Relaxed structures from a DFT study of SiClF3 adsorbed on Si-terminated ZrSi2(021) (axes c < a < b)

They can include metastable forms and reference structures, such as a clean host or a free molecule. Learned potentials proposed many of the starting structures, and made any amorphous part.

A slab (ClF3Si37Zr18), relaxed in rev-vdW-DF2 with the first 30 atoms held:
59
Lattice="9.9472 0 0 -3.7619 9.2084 0 0 0 27.5" pbc="T T F"
Si 2.498 0.55 6
Si 4.559 3.619 6
Si 6.621 6.689 6
Si 7.399 1.712 6.352
Si -0.487 4.781 6.352
Si 1.575 7.851 6.352
Zr 9.669 0.187 7.045
Zr 1.783 3.256 7.045
Zr 3.845 6.326 7.045
Zr 4.782 1.242 7.301
Zr 6.844 4.311 7.301
Zr -1.041 7.381 7.301
Si -0.833 2.787 7.993
Si 1.229 5.856 7.993
Si 3.291 8.926 7.993
Si 2.007 0.879 8.345
Si 4.068 3.949 8.345
Si 6.13 7.018 8.345
Si 5.917 2.707 9.291
Si -1.969 5.777 9.291
Si 0.093 8.846 9.291
Si 8.756 0.8 9.642
Si 0.871 3.869 9.642
Si 2.932 6.939 9.642
Zr 3.141 2.345 10.335
Zr 5.202 5.414 10.335
Zr -2.683 8.484 10.335
Zr 6.14 0.33 10.591
Zr 8.202 3.4 10.591
Zr 0.316 6.469 10.591
Si 0.514 1.88 11.279
Si 2.575 4.952 11.283
Si 4.639 8.021 11.279
Si 5.395 3.058 11.662
Si -2.49 6.128 11.664
Si -0.43 9.195 11.665
Si 7.223 1.83 12.594
Si -0.66 4.899 12.595
Si 1.4 7.967 12.595
Si 2.256 2.934 13
Si 4.322 6.01 13.001
Si -3.563 9.075 13.005
Zr 4.56 1.392 13.637
Zr 6.621 4.461 13.637
Zr -1.262 7.529 13.645
Zr -0.395 2.491 13.871
Zr 1.669 5.56 13.884
Zr 3.73 8.632 13.871
Si 1.815 1.009 14.532
Si 3.889 4.069 14.498
Si 5.938 7.148 14.532
Si 7.024 1.964 14.933
Si -0.865 5.028 14.932
Si 1.203 8.108 14.932
F 1.894 5.406 17.307
F 4.421 5.354 17.815
F 3.049 3.173 17.881
Si 3.023 4.722 18.183
Cl 2.628 5.031 20.135

A slab (ClF3Si37Zr18), relaxed in rev-vdW-DF2 with the first 30 atoms held:
59
Lattice="9.9472 0 0 -3.7619 9.2084 0 0 0 27.5" pbc="T T F"
Si 2.498 0.55 6
Si 4.559 3.619 6
Si 6.621 6.689 6
Si 7.399 1.712 6.352
Si -0.487 4.781 6.352
Si 1.575 7.851 6.352
Zr 9.669 0.187 7.045
Zr 1.783 3.256 7.045
Zr 3.845 6.326 7.045
Zr 4.782 1.242 7.301
Zr 6.844 4.311 7.301
Zr -1.041 7.381 7.301
Si -0.833 2.787 7.993
Si 1.229 5.856 7.993
Si 3.291 8.926 7.993
Si 2.007 0.879 8.345
Si 4.068 3.949 8.345
Si 6.13 7.018 8.345
Si 5.917 2.707 9.291
Si -1.969 5.777 9.291
Si 0.093 8.846 9.291
Si 8.756 0.8 9.642
Si 0.871 3.869 9.642
Si 2.932 6.939 9.642
Zr 3.141 2.345 10.335
Zr 5.202 5.414 10.335
Zr -2.683 8.484 10.335
Zr 6.14 0.33 10.591
Zr 8.202 3.4 10.591
Zr 0.316 6.469 10.591
Si 0.514 1.881 11.279
Si 2.576 4.951 11.278
Si 4.638 8.021 11.279
Si 5.394 3.06 11.666
Si -2.493 6.128 11.666
Si -0.431 9.197 11.665
Si 7.222 1.831 12.594
Si -0.664 4.9 12.595
Si 1.398 7.97 12.596
Si 2.256 2.933 13
Si 4.322 6.011 12.999
Si -3.564 9.077 13.001
Zr 4.56 1.391 13.641
Zr 6.621 4.461 13.646
Zr -1.265 7.53 13.644
Zr -0.394 2.492 13.872
Zr 1.668 5.561 13.869
Zr 3.73 8.631 13.871
Si 1.813 1.006 14.53
Si 3.876 4.076 14.503
Si 5.941 7.154 14.528
Si 7.025 1.96 14.932
Si -0.858 5.031 14.934
Si 1.203 8.101 14.935
F 6.025 4.634 17.427
Cl 4.115 2.448 18.05
F 3.63 5.381 18
Si 4.763 4.335 18.333
F 5.192 4.534 19.839

A slab (ClF3Si37Zr18), relaxed in rev-vdW-DF2 with the first 30 atoms held:
59
Lattice="9.9472 0 0 -3.7619 9.2084 0 0 0 27.5" pbc="T T F"
Si 2.498 0.55 6
Si 4.559 3.619 6
Si 6.621 6.689 6
Si 7.399 1.712 6.352
Si -0.487 4.781 6.352
Si 1.575 7.851 6.352
Zr 9.669 0.187 7.045
Zr 1.783 3.256 7.045
Zr 3.845 6.326 7.045
Zr 4.782 1.242 7.301
Zr 6.844 4.311 7.301
Zr -1.041 7.381 7.301
Si -0.833 2.787 7.993
Si 1.229 5.856 7.993
Si 3.291 8.926 7.993
Si 2.007 0.879 8.345
Si 4.068 3.949 8.345
Si 6.13 7.018 8.345
Si 5.917 2.707 9.291
Si -1.969 5.777 9.291
Si 0.093 8.846 9.291
Si 8.756 0.8 9.642
Si 0.871 3.869 9.642
Si 2.932 6.939 9.642
Zr 3.141 2.345 10.335
Zr 5.202 5.414 10.335
Zr -2.683 8.484 10.335
Zr 6.14 0.33 10.591
Zr 8.202 3.4 10.591
Zr 0.316 6.469 10.591
Si 0.514 1.882 11.28
Si 2.576 4.951 11.281
Si 4.638 8.021 11.281
Si 5.394 3.058 11.664
Si -2.491 6.128 11.664
Si -0.429 9.197 11.664
Si 7.223 1.829 12.595
Si -0.662 4.9 12.595
Si 1.401 7.968 12.592
Si 2.258 2.936 13.002
Si 4.321 6.006 13.004
Si -3.564 9.078 13.001
Zr 4.56 1.392 13.641
Zr 6.622 4.461 13.64
Zr -1.264 7.53 13.641
Zr -0.394 2.492 13.872
Zr 1.668 5.561 13.875
Zr 3.73 8.631 13.875
Si 1.815 1.008 14.53
Si 3.878 4.071 14.52
Si 5.946 7.148 14.518
Si 7.025 1.964 14.934
Si -0.861 5.032 14.934
Si 1.197 8.104 14.928
F 2.361 5.817 17.628
F 3.789 7.952 17.583
F 4.925 5.651 17.773
Si 3.666 6.502 18.199
Cl 3.558 6.618 20.207

A slab (ClF3Si37Zr18), relaxed in rev-vdW-DF2 with the first 30 atoms held:
59
Lattice="9.9472 0 0 -3.7619 9.2084 0 0 0 27.5" pbc="T T F"
Si 2.498 0.55 6
Si 4.559 3.619 6
Si 6.621 6.689 6
Si 7.399 1.712 6.352
Si -0.487 4.781 6.352
Si 1.575 7.851 6.352
Zr 9.669 0.187 7.045
Zr 1.783 3.256 7.045
Zr 3.845 6.326 7.045
Zr 4.782 1.242 7.301
Zr 6.844 4.311 7.301
Zr -1.041 7.381 7.301
Si -0.833 2.787 7.993
Si 1.229 5.856 7.993
Si 3.291 8.926 7.993
Si 2.007 0.879 8.345
Si 4.068 3.949 8.345
Si 6.13 7.018 8.345
Si 5.917 2.707 9.291
Si -1.969 5.777 9.291
Si 0.093 8.846 9.291
Si 8.756 0.8 9.642
Si 0.871 3.869 9.642
Si 2.932 6.939 9.642
Zr 3.141 2.345 10.335
Zr 5.202 5.414 10.335
Zr -2.683 8.484 10.335
Zr 6.14 0.33 10.591
Zr 8.202 3.4 10.591
Zr 0.316 6.469 10.591
Si 0.515 1.882 11.279
Si 2.576 4.951 11.279
Si 4.638 8.021 11.278
Si 5.392 3.058 11.667
Si -2.492 6.129 11.665
Si -0.43 9.199 11.667
Si 7.221 1.831 12.595
Si -0.664 4.9 12.595
Si 1.398 7.97 12.595
Si 2.258 2.935 13.005
Si 4.322 6.01 12.998
Si -3.567 9.075 12.998
Zr 4.56 1.392 13.648
Zr 6.621 4.461 13.642
Zr -1.265 7.532 13.644
Zr -0.394 2.491 13.869
Zr 1.668 5.562 13.867
Zr 3.729 8.631 13.872
Si 1.806 0.999 14.526
Si 3.883 4.085 14.51
Si 5.939 7.148 14.528
Si 7.028 1.964 14.933
Si -0.859 5.031 14.934
Si 1.203 8.099 14.934
F 4.165 1.66 17.381
Cl 1.929 3.497 18.043
F 4.852 4.04 18.051
Si 3.821 2.877 18.333
F 4.015 2.396 19.823

A slab (ClF3Si37Zr18), relaxed in rev-vdW-DF2 with the first 30 atoms held:
59
Lattice="9.9472 0 0 -3.7619 9.2084 0 0 0 27.5" pbc="T T F"
Si 2.498 0.55 6
Si 4.559 3.619 6
Si 6.621 6.689 6
Si 7.399 1.712 6.352
Si -0.487 4.781 6.352
Si 1.575 7.851 6.352
Zr 9.669 0.187 7.045
Zr 1.783 3.256 7.045
Zr 3.845 6.326 7.045
Zr 4.782 1.242 7.301
Zr 6.844 4.311 7.301
Zr -1.041 7.381 7.301
Si -0.833 2.787 7.993
Si 1.229 5.856 7.993
Si 3.291 8.926 7.993
Si 2.007 0.879 8.345
Si 4.068 3.949 8.345
Si 6.13 7.018 8.345
Si 5.917 2.707 9.291
Si -1.969 5.777 9.291
Si 0.093 8.846 9.291
Si 8.756 0.8 9.642
Si 0.871 3.869 9.642
Si 2.932 6.939 9.642
Zr 3.141 2.345 10.335
Zr 5.202 5.414 10.335
Zr -2.683 8.484 10.335
Zr 6.14 0.33 10.591
Zr 8.202 3.4 10.591
Zr 0.316 6.469 10.591
Si 0.514 1.882 11.281
Si 2.576 4.951 11.281
Si 4.638 8.021 11.28
Si 5.394 3.058 11.664
Si -2.491 6.128 11.664
Si -0.429 9.197 11.664
Si 7.223 1.83 12.595
Si -0.661 4.899 12.592
Si 1.399 7.969 12.595
Si 2.259 2.937 13.004
Si 4.321 6.009 13.001
Si -3.566 9.075 13.002
Zr 4.56 1.392 13.64
Zr 6.621 4.461 13.641
Zr -1.264 7.531 13.641
Zr -0.394 2.492 13.875
Zr 1.668 5.561 13.875
Zr 3.729 8.631 13.872
Si 1.816 1.002 14.521
Si 3.884 4.079 14.518
Si 5.938 7.147 14.53
Si 7.024 1.963 14.934
Si -0.865 5.035 14.927
Si 1.202 8.103 14.934
F 0.282 2.775 17.617
F 1.709 4.91 17.59
F 2.845 2.607 17.773
Si 1.584 3.456 18.198
Cl 1.467 3.562 20.205
